Relaxed crystal structures

Y4SiTe3 (Cmmm), relaxed in r2SCAN+rVV10:
{"group": "Cmmm", "cell": {"a": 8.694, "b": 12.184, "c": 4.264}, "sites": [["Y", "4g", 0.278, 0, 0], ["Y", "4j", 0, 0.2678, 0.5], ["Si", "2c", 0.5, 0, 0.5], ["Te", "2d", 0, 0, 0.5], ["Te", "4e", 0.25, 0.25, 0]]}
